Relaxed structures: P63/mmc BaAgP(10-10) on Fm-3m BaS(100)

1 cell of BaAgP(10-10) on 2 of BaS(100), with [1-210] along [011]; the film is strained by +1.9% and +0.7% in the plane and −0.6% along its normal. The learned potential PET-MAD placed the film on the substrate, for up to three pairs of terminations. DFT then relaxed up to 6 Å on each side of the interface, with the rest of the substrate held and the rest of the film rigid, and the same atoms of each slab alone.

The interface (12 Ag, 24 Ba, 12 P and 12 S atoms), relaxed in r2SCAN+rVV10:
60
Lattice="4.517 0 0 0 9.034 0 0 0 56" pbc="T T F"
S 0.002 0.002 7.094
Ba 2.262 2.259 7.088
S 0.002 4.519 7.094
Ba 2.262 6.776 7.088
Ba 0.004 0.004 10.228
S 2.26 2.264 10.22
Ba 0.004 4.521 10.228
S 2.26 6.781 10.22
S 0 0 13.436
Ba 2.259 2.259 13.436
S 0 4.517 13.436
Ba 2.259 6.775 13.436
Ba 0 0 16.63
S 2.259 2.259 16.63
Ba 0 4.517 16.63
S 2.259 6.775 16.63
Ba 2.264 6.775 19.742
S 0.006 4.499 19.838
S 0.006 0.027 19.866
Ba 2.265 2.262 19.912
S 2.272 6.825 22.703
Ba 0.015 4.539 23.078
Ba 0.013 8.993 23.082
S 2.272 2.249 23.234
Ag 2.283 6.334 25.134
P 0.025 6.084 26.185
Ba 2.284 3.78 27.305
Ba 2.284 8.383 27.567
P 0.027 1.597 28.652
Ag 0.027 6.053 28.724
Ag 2.286 1.625 29.991
P 2.285 6.091 29.974
Ba 0.028 3.843 31.275
Ba 0.028 8.36 31.275
P 2.286 1.585 32.561
Ag 2.286 6.102 32.561
Ag 0.028 1.585 33.848
P 0.028 6.102 33.848
Ba 2.286 3.843 35.134
Ba 2.286 8.36 35.134
P 0.028 1.585 36.42
Ag 0.028 6.102 36.42
Ag 2.286 1.585 37.707
P 2.286 6.102 37.707
Ba 0.028 3.843 38.993
Ba 0.028 8.36 38.993
P 2.286 1.585 40.28
Ag 2.286 6.102 40.28
Ag 0.028 1.585 41.566
P 0.028 6.102 41.566
Ba 2.286 3.843 42.852
Ba 2.286 8.36 42.852
Ag 0.033 6.101 44.127
P 0.026 1.59 44.167
Ag 2.284 1.584 45.425
P 2.287 6.105 45.473
Ba 0.024 3.868 46.667
Ba 0.035 8.338 46.669
P 2.289 1.579 47.983
Ag 0.029 1.585 48.918

The strained slab of P63/mmc BaAgP(10-10) alone (12 Ag, 12 Ba and 12 P atoms), relaxed in r2SCAN+rVV10:
36
Lattice="4.517 0 0 0 9.034 0 0 0 38.4" pbc="T T F"
Ag 2.29 6.099 7.38
P 0.032 6.101 8.281
Ba 2.29 3.807 9.594
Ba 2.29 8.394 9.593
P 0.032 1.584 10.812
Ag 0.033 6.101 10.832
Ag 2.292 1.583 12.136
P 2.291 6.102 12.101
Ba 0.031 3.842 13.411
Ba 0.031 8.359 13.411
P 2.29 1.583 14.697
Ag 2.29 6.101 14.697
Ag 0.031 1.583 15.983
P 0.031 6.101 15.983
Ba 2.29 3.842 17.27
Ba 2.29 8.359 17.27
P 0.031 1.583 18.556
Ag 0.031 6.101 18.556
Ag 2.29 1.583 19.843
P 2.29 6.101 19.843
Ba 0.031 3.842 21.129
Ba 0.031 8.359 21.129
P 2.29 1.583 22.415
Ag 2.29 6.101 22.415
Ag 0.031 1.583 23.702
P 0.031 6.101 23.702
Ba 2.29 3.842 24.988
Ba 2.29 8.359 24.988
P 0.03 1.589 26.303
Ag 0.036 6.1 26.263
Ag 2.288 1.582 27.561
P 2.291 6.104 27.609
Ba 0.028 3.867 28.803
Ba 0.038 8.336 28.805
P 2.293 1.578 30.119
Ag 0.033 1.583 31.054
